Relaxed surfaces of NiMo3SiGe3 (R3)

Miller indices refer to the conventional cell with roughly a = 6.9 Å, c = 8.4 Å. A slab's termination, or an adsorbate's site, needn't be the most stable one. Unless it was free, the lattice is the bulk crystal's, which may come from another functional.

A (11-20) slab with N added as an adsorbate (36 Ge, 36 Mo, 1 N, 12 Ni and 12 Si atoms), relaxed in RPBE with the first 46 atoms held:
97
Lattice="9.8751 0 0 -0.2741 13.8656 0 0 0 25.1266" pbc="T T F"
Ge 3.622 5.335 6.279
Ge 8.56 5.335 6.279
Ge 0.632 0.305 6.536
Ge 5.569 0.305 6.536
Ge 0.356 7.685 6.514
Ge 5.294 7.685 6.514
Ge 1.588 9.953 7.044
Ge 6.526 9.953 7.044
Ge 1.658 2.75 7.165
Ge 6.596 2.75 7.165
Mo 2.824 7.641 7.208
Mo 7.761 7.641 7.208
Mo 3.114 0.568 7.29
Mo 8.051 0.568 7.29
Mo 4.131 3.486 7.969
Mo 9.069 3.486 7.969
Mo 3.974 10.5 8.007
Mo 8.911 10.5 8.007
Mo 1.662 5.211 8.096
Mo 6.599 5.211 8.096
Mo 1.643 12.212 8.168
Mo 6.58 12.212 8.168
Si 4.05 5.918 8.894
Si 8.987 5.918 8.894
Si 4.057 12.833 8.947
Si 8.994 12.833 8.947
Ni 0.637 0.966 9.002
Ni 5.575 0.966 9.002
Ni 0.467 7.826 8.993
Ni 5.404 7.826 8.993
Ge 3.214 1.648 9.556
Ge 8.152 1.648 9.556
Ge 3.077 8.581 9.556
Ge 8.015 8.581 9.556
Ge 0.654 3.421 10.066
Ge 5.591 3.421 10.066
Ge 0.517 10.354 10.066
Ge 5.454 10.354 10.066
Mo 3.051 4.258 10.634
Mo 7.989 4.258 10.634
Ge 1.502 6.252 10.629
Ge 6.44 6.252 10.629
Mo 2.914 11.19 10.634
Mo 7.852 11.19 10.634
Ge 1.365 13.185 10.629
Ge 6.303 13.185 10.629
Mo 4.079 6.906 11.479
Mo 9.007 6.91 11.486
Mo 3.929 13.833 11.544
Mo 8.868 13.853 11.514
Mo 1.856 1.746 11.657
Mo 6.809 1.721 11.686
Mo 6.591 8.645 11.67
Mo 1.659 8.651 11.682
Ni 0.576 4.381 12.397
Ni 5.512 4.356 12.412
Si 4.058 9.392 12.393
Si 8.986 9.427 12.356
Ni 5.405 11.284 12.444
Si 4.2 2.412 12.481
Si 9.145 2.438 12.486
Ni 0.491 11.31 12.523
Ge 3.103 4.968 13.084
Ge 8.036 4.957 13.096
Ge 3.051 11.96 13.145
Ge 8.003 11.997 13.115
Ge 0.627 13.843 13.393
Ge 5.556 13.823 13.44
Ge 0.629 6.732 13.497
Ge 5.56 6.738 13.5
Mo 7.936 7.731 13.945
Mo 2.995 7.718 13.98
Mo 3.225 0.737 14.315
Mo 8.147 0.84 14.343
Ge 1.335 9.683 14.286
Ge 6.246 9.694 14.308
Mo 4.331 3.282 14.883
Mo 9.258 3.296 14.904
Mo 8.782 10.111 15.008
Mo 3.857 10.114 15.201
Mo 6.564 12.136 15.151
Mo 1.996 5.346 15.301
Mo 6.934 5.427 15.322
Mo 1.608 12.152 15.257
Ge 1.861 2.734 15.36
Ni 0.574 0.745 15.529
Ge 6.805 2.828 15.456
Ni 5.545 0.855 15.571
Ni 0.575 7.793 15.66
Ni 5.428 7.816 15.657
Si 4.405 5.748 15.826
Si 9.363 5.759 15.829
Si 8.975 12.645 15.782
Si 4.161 12.755 15.85
N 2.995 11.477 16.44
Ge 8.029 7.878 16.615
Ge 3.032 7.791 16.675

A (11-20) slab (36 Ge, 36 Mo, 12 Ni and 12 Si atoms), relaxed in RPBE with the first 46 atoms held:
96
Lattice="9.8751 0 0 -0.2741 13.8656 0 0 0 25.1266" pbc="T T F"
Ge 3.622 5.335 6.279
Ge 8.56 5.335 6.279
Ge 0.632 0.305 6.536
Ge 5.569 0.305 6.536
Ge 0.356 7.685 6.514
Ge 5.294 7.685 6.514
Ge 1.588 9.953 7.044
Ge 6.526 9.953 7.044
Ge 1.658 2.75 7.165
Ge 6.596 2.75 7.165
Mo 2.824 7.641 7.208
Mo 7.761 7.641 7.208
Mo 3.114 0.568 7.29
Mo 8.051 0.568 7.29
Mo 4.131 3.486 7.969
Mo 9.069 3.486 7.969
Mo 3.974 10.5 8.007
Mo 8.911 10.5 8.007
Mo 1.662 5.211 8.096
Mo 6.599 5.211 8.096
Mo 1.643 12.212 8.168
Mo 6.58 12.212 8.168
Si 4.05 5.918 8.894
Si 8.987 5.918 8.894
Si 4.057 12.833 8.947
Si 8.994 12.833 8.947
Ni 0.637 0.966 9.002
Ni 5.575 0.966 9.002
Ni 0.467 7.826 8.993
Ni 5.404 7.826 8.993
Ge 3.214 1.648 9.556
Ge 8.152 1.648 9.556
Ge 3.077 8.581 9.556
Ge 8.015 8.581 9.556
Ge 0.654 3.421 10.066
Ge 5.591 3.421 10.066
Ge 0.517 10.354 10.066
Ge 5.454 10.354 10.066
Mo 3.051 4.258 10.634
Mo 7.989 4.258 10.634
Ge 1.502 6.252 10.629
Ge 6.44 6.252 10.629
Mo 2.914 11.19 10.634
Mo 7.852 11.19 10.634
Ge 1.365 13.185 10.629
Ge 6.303 13.185 10.629
Mo 4.082 6.906 11.486
Mo 9.019 6.905 11.487
Mo 3.931 13.857 11.511
Mo 8.868 13.856 11.512
Mo 1.86 1.732 11.682
Mo 6.797 1.732 11.683
Mo 1.679 8.641 11.695
Mo 6.619 8.641 11.693
Ni 0.58 4.374 12.402
Ni 5.517 4.376 12.403
Si 4.074 9.416 12.37
Si 9.01 9.413 12.377
Si 4.197 2.44 12.482
Si 9.134 2.439 12.487
Ni 0.514 11.266 12.523
Ni 5.456 11.264 12.535
Ge 3.096 4.975 13.083
Ge 8.033 4.971 13.084
Ge 3.09 11.967 13.114
Ge 8.03 11.966 13.117
Ge 0.611 13.791 13.402
Ge 5.55 13.79 13.401
Ge 0.63 6.738 13.5
Ge 5.569 6.742 13.498
Mo 3.007 7.721 13.942
Mo 7.947 7.715 13.949
Mo 3.214 0.786 14.337
Mo 8.15 0.789 14.341
Ge 1.461 9.739 14.453
Ge 6.401 9.736 14.46
Mo 4.321 3.339 14.884
Mo 9.258 3.34 14.889
Mo 3.978 10.132 14.973
Mo 8.915 10.126 14.986
Mo 1.677 12.252 15.163
Mo 6.613 12.251 15.163
Ge 1.854 2.788 15.342
Ge 6.79 2.795 15.344
Mo 2.004 5.398 15.317
Mo 6.94 5.411 15.318
Ni 0.568 0.813 15.512
Ni 5.507 0.815 15.51
Ni 5.463 7.807 15.648
Ni 0.549 7.804 15.655
Si 9.36 5.765 15.846
Si 4.113 12.642 15.77
Si 9.05 12.642 15.772
Si 4.42 5.758 15.85
Ge 3.065 7.866 16.643
Ge 8.018 7.887 16.641
